Relaxed structures from a DFT study of O on Te's site at the perfect screw dislocation in CdTe (F-43m)

They can include metastable forms and reference structures, such as a clean host or a free molecule. Learned potentials proposed many of the starting structures, and made any amorphous part.

The defect in the dipole's cell (Cd288OTe287, charge +2), relaxed in r2SCAN:
576
Lattice="24.4714 -22.6404 2.3182 23.7863 22.6404 -2.3204 0 0 18.5481" pbc="T T T"
Te 14.253 10.856 -1.098
Cd 33.037 11.844 -0.906
Te 19.636 7.009 -0.709
Te 27.676 7.112 -0.674
Te 30.355 10.905 -0.723
Cd 16.953 11.611 -0.727
Cd 22.303 7.977 -0.634
Te 22.317 10.817 -0.591
Cd 24.987 11.79 -0.592
Te 17.084 14.459 -0.474
Cd 27.642 15.592 -0.497
Te 24.97 14.624 -0.419
Cd 19.734 15.51 -0.375
Te 27.586 18.421 -0.214
Te 19.658 18.333 -0.061
Cd 22.307 19.34 -0.081
Te 2.294 -0.47 0.238
Cd 4.953 0.505 0.29
Cd 45.23 0.47 0.344
Cd 14.445 -3.31 0.481
Te 42.555 -0.501 0.474
Te 10.302 -0.444 0.514
Te 4.906 3.331 0.557
Cd 37.191 0.423 0.828
Cd 39.783 4.213 0.782
Cd 7.572 4.274 0.761
Te 7.569 7.11 0.821
Cd 36.297 -7.759 0.875
Te 37.1 3.243 0.99
Te 39.742 7.042 0.971
Te 36.39 -4.721 1.076
Cd 10.252 7.998 1.104
Cd 34.387 8.033 1.216
Te 12.947 3.243 1.301
Cd 12.976 11.651 1.29
Cd 11.916 -6.965 1.414
Cd 12.922 0.406 1.405
Cd 31.687 4.293 1.426
Te 15.601 7.031 1.378
Te 34.373 10.867 1.386
Te 34.465 -0.399 1.47
Cd 15.624 4.186 1.542
Te 31.702 7.118 1.458
Te 9.246 -7.96 1.621
Cd 18.288 7.922 1.607
Cd 26.319 8.034 1.65
Te 18.304 10.762 1.615
Cd 28.999 11.834 1.612
Te 11.927 -4.132 1.732
Te 20.983 3.258 1.737
Te 29.029 3.335 1.683
Te 23.652 7.065 1.692
Te 26.328 10.868 1.722
Cd 20.975 11.727 1.733
Cd 23.645 4.231 1.771
Te 28.989 14.666 1.807
Cd 34.214 -3.113 1.908
Te 18.339 -0.557 1.851
Cd 29.028 0.516 1.877
Te 21.001 14.561 1.946
Cd 23.662 15.553 1.934
Cd 6.464 -3.241 1.989
Te 26.386 -0.468 2
Cd 20.994 0.425 1.956
Cd 26.263 19.364 2.143
Cd 38.851 -3.368 2.247
Te 23.605 18.378 2.224
Cd 26.483 -3.277 2.43
Te 23.845 -4.269 2.454
Te 31.8 -4.291 2.46
Cd 18.502 -3.342 2.51
Te 6.291 -0.451 2.592
Te 46.56 -0.493 2.637
Cd 0.966 0.484 2.582
Cd 24.036 -18.397 2.84
Cd 23.944 -7.094 2.789
Te 15.857 -4.3 2.806
Cd 41.158 0.391 2.843
Cd 8.937 0.525 2.839
Te 21.361 -19.351 2.904
Te 21.282 -8.054 2.861
Te 29.378 -7.992 2.856
Te 24.006 -15.566 2.969
Cd 26.678 -14.615 2.983
Te 26.668 -11.776 2.959
Cd 21.295 -10.888 2.988
Cd 32.089 -7.141 2.987
Cd 18.637 -14.666 3.091
Cd 29.338 -10.837 3.052
Cd 15.918 -7.119 3.112
Te 38.489 -0.647 3.067
Te 41.11 3.227 3.071
Te 8.923 3.347 3.091
Te 18.624 -11.833 3.152
Te 34.733 -11.8 3.267
Cd 35.75 4.232 3.341
Cd 38.405 8.016 3.313
Te 11.594 7.039 3.449
Cd 13.257 -10.812 3.506
Te 37.468 -8.152 3.452
Te 35.73 7.062 3.509
Cd 11.597 4.195 3.59
Te 14.286 10.771 3.644
Te 13.252 -7.976 3.688
Te 33.059 3.356 3.72
Cd 14.279 7.927 3.712
Cd 33.037 11.843 3.728
Te 14.303 -0.655 3.848
Cd 33.015 0.547 3.832
Cd 30.347 8.068 3.789
Te 16.95 3.22 3.894
Te 19.63 7.011 3.941
Te 30.356 10.899 3.907
Cd 16.961 11.688 3.929
Cd 7.883 -7.03 3.967
Cd 19.622 4.17 4.043
Cd 27.667 4.273 4.003
Te 27.679 7.103 3.955
Cd 22.299 7.976 4.013
Cd 40.094 -7.191 4.062
Cd 16.942 0.37 4.124
Te 25.007 3.303 4.092
Te 22.306 10.814 4.061
Cd 24.976 11.785 4.053
Te 16.945 14.523 4.077
Cd 10.459 -3.183 4.18
Te 30.398 -0.46 4.196
Te 24.974 14.617 4.25
Cd 19.607 15.504 4.24
Cd 27.642 15.591 4.153
Te 7.815 -4.193 4.275
Te 22.367 -0.507 4.298
Cd 25.018 0.476 4.3
Te 27.586 18.419 4.446
Te 40.151 -4.391 4.506
Cd 42.781 -3.347 4.577
Te 19.602 18.329 4.566
Cd 22.257 19.326 4.555
Te 19.849 -4.297 4.843
Te 27.845 -4.254 4.757
Cd 22.494 -3.315 4.75
Cd 30.465 -3.243 4.771
Te 2.304 -0.465 4.88
Cd 4.961 0.513 4.93
Cd 45.194 0.441 4.979
Te 25.374 -19.331 5.149
Te 25.32 -8.023 5.109
Cd 14.445 -3.307 5.118
Te 42.528 -0.555 5.112
Cd 20.001 -18.443 5.243
Cd 28.042 -18.37 5.198
Cd 19.935 -7.118 5.177
Cd 27.992 -7.081 5.153
Te 36.295 -4.285 5.167
Te 10.301 -0.445 5.155
Te 4.911 3.338 5.196
Te 28.026 -15.534 5.304
Cd 22.652 -14.652 5.294
Te 22.646 -11.815 5.303
Cd 25.314 -10.861 5.271
Te 19.979 -15.61 5.395
Cd 30.698 -14.592 5.444
Te 30.708 -11.749 5.378
Te 17.271 -8.062 5.422
Te 33.442 -7.996 5.361
Cd 39.781 4.212 5.414
Cd 7.575 4.285 5.398
Cd 17.278 -10.893 5.481
Cd 37.138 0.421 5.481
Te 7.572 7.121 5.458
Cd 33.398 -10.855 5.565
Te 37.098 3.25 5.62
Te 39.743 7.042 5.606
Cd 10.258 8.004 5.742
Te 14.597 -11.791 5.797
Cd 36.115 -7.056 5.751
Te 12.948 3.243 5.944
Cd 34.386 8.04 5.851
Cd 12.921 11.79 5.899
Cd 11.916 -6.966 6.049
Cd 12.921 0.406 6.046
Te 34.374 10.874 6.022
Cd 31.684 4.307 6.051
Te 15.609 7.019 6.067
Te 31.7 7.131 6.089
Te 34.409 -0.307 6.155
Cd 15.628 4.173 6.201
Cd 18.288 7.947 6.25
Cd 29.004 11.824 6.246
Te 9.247 -7.96 6.256
Te 29.031 3.336 6.312
Te 23.658 7.058 6.329
Cd 26.327 8.024 6.283
Te 18.287 10.788 6.27
Te 11.929 -4.132 6.368
Cd 34.208 -3.07 6.436
Te 20.988 3.256 6.374
Cd 23.652 4.224 6.408
Te 26.333 10.858 6.356
Cd 20.96 11.744 6.38
Te 28.999 14.656 6.446
Te 18.339 -0.551 6.488
Cd 29.021 0.515 6.498
Cd 6.462 -3.239 6.636
Te 26.381 -0.474 6.629
Cd 20.997 0.424 6.592
Te 20.925 14.579 6.567
Cd 23.598 15.55 6.569
Cd 38.533 -3.438 6.785
Cd 26.217 19.354 6.786
Te 23.549 18.376 6.873
Cd 26.48 -3.285 7.043
Te 23.842 -4.274 7.081
Te 31.817 -4.249 7.128
Cd 18.503 -3.336 7.146
Te 6.294 -0.447 7.233
Cd 0.954 0.477 7.216
Te 46.548 -0.502 7.269
Cd 23.959 -7.097 7.416
Te 15.859 -4.297 7.443
Te 21.351 -19.373 7.542
Cd 24.024 -18.406 7.478
Te 21.293 -8.054 7.494
Te 29.356 -7.99 7.503
Cd 41.12 0.373 7.461
Cd 8.938 0.534 7.479
Te 24.003 -15.573 7.606
Cd 26.674 -14.617 7.619
Te 26.674 -11.777 7.593
Cd 21.297 -10.887 7.623
Cd 32.044 -7.101 7.63
Cd 18.638 -14.665 7.727
Cd 29.347 -10.837 7.68
Cd 15.918 -7.115 7.747
Te 38.457 -0.663 7.695
Te 41.101 3.215 7.702
Te 8.928 3.358 7.728
Te 18.626 -11.833 7.788
Te 34.724 -11.79 7.923
Cd 38.407 8.022 7.947
Cd 35.751 4.244 7.968
Cd 13.258 -10.807 8.143
Te 11.596 7.06 8.091
Te 35.731 7.075 8.144
Te 37.368 -8.011 8.186
Cd 11.601 4.214 8.228
Te 13.253 -7.972 8.324
Te 14.238 10.864 8.271
Te 33.044 3.424 8.37
Cd 14.262 8.01 8.353
Cd 30.355 8.063 8.431
Cd 33.04 11.843 8.367
Te 14.307 -0.653 8.487
Cd 32.968 0.624 8.478
Te 16.958 3.22 8.547
Te 30.362 10.895 8.545
Cd 7.889 -7.032 8.605
Cd 27.677 4.27 8.638
Te 19.635 7.015 8.575
Te 27.687 7.1 8.592
Cd 22.305 7.977 8.646
Cd 16.923 11.74 8.565
Cd 40.041 -7.136 8.678
Te 25.017 3.298 8.728
Cd 19.629 4.174 8.679
Te 22.311 10.815 8.69
Cd 24.982 11.781 8.683
Te 16.87 14.583 8.728
Cd 10.466 -3.179 8.816
Te 30.371 -0.43 8.84
Cd 16.947 0.37 8.768
Cd 27.633 15.584 8.78
Te 7.825 -4.194 8.912
Te 22.371 -0.511 8.933
Cd 25.023 0.471 8.935
Te 24.961 14.615 8.863
Cd 19.554 15.523 8.874
Te 40.034 -4.318 9.051
Te 27.586 18.414 9.067
Cd 42.688 -3.345 9.178
Te 19.484 18.348 9.21
Cd 22.164 19.316 9.195
Te 27.814 -4.253 9.39
Cd 22.497 -3.319 9.382
Cd 30.417 -3.214 9.388
Te 19.851 -4.298 9.475
Te 2.291 -0.472 9.516
Cd 45.184 0.44 9.605
Cd 4.95 0.507 9.566
Te 25.314 -8.026 9.75
Te 42.516 -0.545 9.731
Te 25.369 -19.337 9.785
Cd 28.037 -18.373 9.836
Cd 19.936 -7.119 9.805
Cd 27.983 -7.076 9.802
Cd 14.45 -3.305 9.756
Te 10.306 -0.439 9.791
Te 4.909 3.334 9.832
Cd 19.989 -18.452 9.877
Te 28.023 -15.538 9.941
Cd 22.649 -14.657 9.93
Te 22.644 -11.82 9.938
Cd 25.312 -10.864 9.902
Te 19.976 -15.617 10.031
Te 30.698 -11.751 10.018
Te 33.418 -7.992 10.012
Cd 39.776 4.214 10.039
Cd 7.573 4.287 10.035
Cd 30.694 -14.593 10.082
Cd 17.28 -10.891 10.116
Te 17.272 -8.06 10.056
Te 36.241 -4.284 10.054
Cd 37.137 0.435 10.058
Te 7.573 7.124 10.095
Cd 33.382 -10.849 10.221
Te 39.742 7.044 10.24
Te 37.092 3.263 10.252
Te 14.598 -11.786 10.433
Cd 10.254 8.026 10.381
Cd 34.391 8.04 10.492
Cd 36.062 -7.043 10.571
Te 12.952 3.253 10.577
Cd 12.918 11.842 10.571
Cd 11.92 -6.963 10.687
Cd 12.925 0.414 10.681
Cd 31.689 4.318 10.726
Te 15.595 7.062 10.7
Te 31.702 7.141 10.743
Te 34.377 10.874 10.662
Te 34.396 -0.256 10.768
Cd 15.623 4.212 10.834
Te 9.252 -7.961 10.894
Cd 18.285 7.958 10.875
Cd 26.334 8.024 10.918
Te 18.283 10.804 10.88
Cd 29.01 11.824 10.88
Te 11.932 -4.129 11.006
Te 20.996 3.252 11.007
Te 29.031 3.352 10.963
Cd 23.659 4.223 11.041
Te 23.666 7.057 10.961
Te 26.34 10.858 10.987
Cd 20.962 11.743 11.006
Cd 34.081 -2.993 11.052
Te 18.347 -0.559 11.125
Cd 29.01 0.534 11.148
Te 28.998 14.657 11.073
Cd 21.004 0.42 11.228
Te 20.929 14.582 11.168
Cd 23.609 15.547 11.19
Cd 6.462 -3.24 11.265
Te 26.377 -0.469 11.275
Cd 38.55 -3.36 11.386
Cd 26.228 19.356 11.403
Te 23.56 18.375 11.463
Te 23.835 -4.273 11.72
Cd 26.472 -3.28 11.685
Te 31.742 -4.248 11.753
Cd 18.509 -3.344 11.783
Te 46.528 -0.508 11.901
Te 6.293 -0.45 11.866
Cd 0.94 0.465 11.851
Cd 23.942 -7.097 12.047
Cd 24.02 -18.41 12.113
Te 21.281 -8.058 12.128
Te 15.862 -4.297 12.08
Cd 41.148 0.408 12.078
Cd 8.937 0.534 12.113
Te 21.348 -19.374 12.176
Te 24 -15.577 12.243
Te 26.663 -11.781 12.23
Te 29.351 -7.989 12.155
Cd 26.672 -14.621 12.256
Cd 21.295 -10.891 12.257
Cd 29.331 -10.838 12.315
Cd 32.039 -7.096 12.275
Te 38.479 -0.607 12.294
Te 41.105 3.239 12.334
Cd 18.637 -14.667 12.361
Te 18.624 -11.834 12.424
Cd 15.922 -7.116 12.384
Te 8.929 3.358 12.363
Te 34.722 -11.766 12.574
Cd 35.756 4.236 12.606
Cd 38.406 8.019 12.582
Te 11.599 7.061 12.72
Cd 13.26 -10.806 12.78
Te 35.731 7.066 12.786
Cd 11.603 4.214 12.862
Te 14.221 10.902 12.943
Te 13.255 -7.971 12.962
Te 33.058 3.392 13.033
Cd 14.251 8.039 12.999
Cd 33.042 11.844 13.006
Te 37.279 -7.943 13.1
Te 14.306 -0.655 13.121
Cd 32.975 0.586 13.116
Cd 30.351 8.073 13.079
Cd 7.889 -7.032 13.239
Te 16.961 3.216 13.163
Te 19.642 7.012 13.191
Te 27.684 7.107 13.236
Te 30.36 10.903 13.187
Cd 16.932 11.666 13.207
Cd 39.976 -7.12 13.349
Cd 19.631 4.17 13.307
Cd 27.671 4.278 13.286
Cd 22.31 7.977 13.274
Te 22.319 10.816 13.312
Cd 24.991 11.783 13.312
Te 16.897 14.541 13.326
Cd 16.947 0.366 13.396
Te 25.013 3.302 13.37
Cd 27.644 15.589 13.409
Te 7.822 -4.195 13.545
Cd 10.464 -3.181 13.452
Te 30.368 -0.411 13.493
Te 24.972 14.618 13.485
Cd 19.605 15.513 13.491
Te 22.372 -0.51 13.575
Cd 25.022 0.475 13.581
Te 27.584 18.417 13.693
Te 39.871 -4.289 13.758
Cd 42.584 -3.335 13.846
Te 19.555 18.348 13.779
Cd 22.232 19.324 13.795
Te 27.802 -4.244 14.037
Cd 22.497 -3.319 14.025
Cd 30.4 -3.189 14.02
Te 19.852 -4.3 14.117
Te 2.291 -0.473 14.148
Cd 45.183 0.431 14.244
Cd 4.951 0.507 14.2
Te 25.363 -19.346 14.421
Te 25.289 -8.028 14.384
Cd 19.936 -7.122 14.446
Cd 27.947 -7.069 14.428
Cd 14.449 -3.307 14.393
Te 42.501 -0.535 14.369
Te 10.303 -0.442 14.426
Cd 19.998 -18.443 14.511
Cd 28.03 -18.381 14.471
Cd 25.306 -10.866 14.541
Te 4.91 3.334 14.466
Te 28.019 -15.545 14.577
Cd 22.649 -14.656 14.566
Te 22.639 -11.82 14.576
Te 19.976 -15.611 14.667
Cd 30.691 -14.602 14.72
Te 30.675 -11.758 14.653
Te 17.271 -8.062 14.695
Te 33.458 -7.973 14.684
Cd 37.22 0.423 14.686
Cd 39.779 4.214 14.679
Cd 7.575 4.286 14.67
Te 7.579 7.124 14.73
Cd 17.279 -10.893 14.753
Cd 33.341 -10.834 14.859
Te 37.098 3.243 14.894
Te 39.741 7.043 14.878
Cd 10.263 8.029 15.011
Te 14.598 -11.789 15.07
Cd 34.391 8.037 15.131
Te 12.949 3.246 15.211
Cd 12.884 12.04 15.184
Cd 11.919 -6.964 15.324
Cd 12.922 0.408 15.316
Te 15.618 7.025 15.299
Te 34.375 10.871 15.301
Te 34.482 -0.393 15.366
Cd 31.683 4.316 15.364
Te 31.702 7.137 15.384
Te 9.25 -7.96 15.531
Cd 15.628 4.178 15.458
Cd 18.303 7.929 15.503
Te 18.323 10.773 15.503
Cd 29.005 11.831 15.521
Te 11.931 -4.13 15.642
Te 20.989 3.255 15.642
Te 29.027 3.352 15.608
Te 23.659 7.062 15.598
Cd 26.326 8.031 15.558
Te 26.334 10.865 15.627
Cd 20.992 11.746 15.636
Cd 23.651 4.227 15.679
Te 28.994 14.663 15.711
Cd 36.139 -7.708 15.755
Te 18.343 -0.559 15.759
Cd 29.012 0.536 15.815
Te 20.966 14.584 15.792
Cd 23.641 15.558 15.816
Cd 6.462 -3.24 15.899
Te 26.379 -0.466 15.921
Cd 20.998 0.422 15.866
Cd 26.24 19.36 16.037
Te 23.573 18.384 16.097
Cd 38.867 -3.307 16.222
Cd 34.152 -3.002 16.152
Cd 26.47 -3.277 16.338
Te 23.835 -4.271 16.366
Te 31.741 -4.292 16.353
Cd 18.506 -3.344 16.421
Te 6.291 -0.45 16.501
Te 46.537 -0.506 16.537
Cd 0.948 0.468 16.486
Cd 24.016 -18.417 16.749
Cd 23.943 -7.095 16.695
Te 15.86 -4.3 16.718
Cd 41.191 0.43 16.736
Cd 8.936 0.53 16.749
Te 21.343 -19.381 16.813
Te 21.281 -8.056 16.77
Te 29.294 -8.006 16.779
Te 36.346 -4.7 16.808
Te 23.995 -15.583 16.879
Cd 26.666 -14.63 16.892
Te 26.65 -11.79 16.869
Cd 21.294 -10.889 16.897
Cd 31.976 -7.171 16.909
Cd 18.636 -14.665 16.998
Cd 29.319 -10.854 16.958
Cd 15.92 -7.118 17.022
Te 38.516 -0.585 16.971
Te 41.113 3.255 16.979
Te 8.927 3.354 16.999
Te 18.623 -11.833 17.062
Te 34.737 -11.766 17.177
Cd 35.761 4.225 17.248
Cd 38.406 8.014 17.223
Cd 13.259 -10.809 17.418
Te 11.596 7.054 17.353
Te 35.731 7.055 17.422
O 37.013 -8.459 17.535
Cd 11.601 4.208 17.497
Te 13.253 -7.973 17.6
Te 33.069 3.347 17.644
Cd 14.264 7.999 17.575
Cd 33.028 0.542 17.718
Cd 30.345 8.075 17.715
Te 14.304 -0.658 17.757
Te 16.958 3.21 17.802
Cd 7.888 -7.031 17.876
Cd 19.627 4.168 17.946
Cd 27.661 4.283 17.926
Cd 16.945 0.361 18.034
Te 25.005 3.306 18.008
Cd 40.646 -7.01 18.071
Cd 10.463 -3.182 18.088
Te 30.409 -0.45 18.117
Te 7.82 -4.194 18.18
Te 22.366 -0.508 18.212
Cd 25.014 0.479 18.221
Te 40.263 -4.281 18.46
Cd 42.924 -3.262 18.5
Te 27.818 -4.253 18.679
Cd 22.495 -3.316 18.669
Cd 30.428 -3.239 18.659
Te 19.851 -4.299 18.756
Te 25.296 -8.026 19.029
Te 25.364 -19.344 19.056
Cd 20.008 -18.433 19.148
Cd 28.033 -18.385 19.106
Cd 19.933 -7.12 19.086
Cd 27.959 -7.077 19.092
Te 28.015 -15.549 19.213
Cd 22.653 -14.651 19.203
Te 22.64 -11.815 19.215
Cd 25.308 -10.863 19.184
Te 33.443 -8.031 19.23
Te 19.979 -15.602 19.305
Te 30.67 -11.775 19.291
Te 17.27 -8.064 19.333
Cd 30.688 -14.617 19.355
Cd 17.277 -10.895 19.392
Cd 33.347 -10.887 19.46
Te 14.597 -11.794 19.708
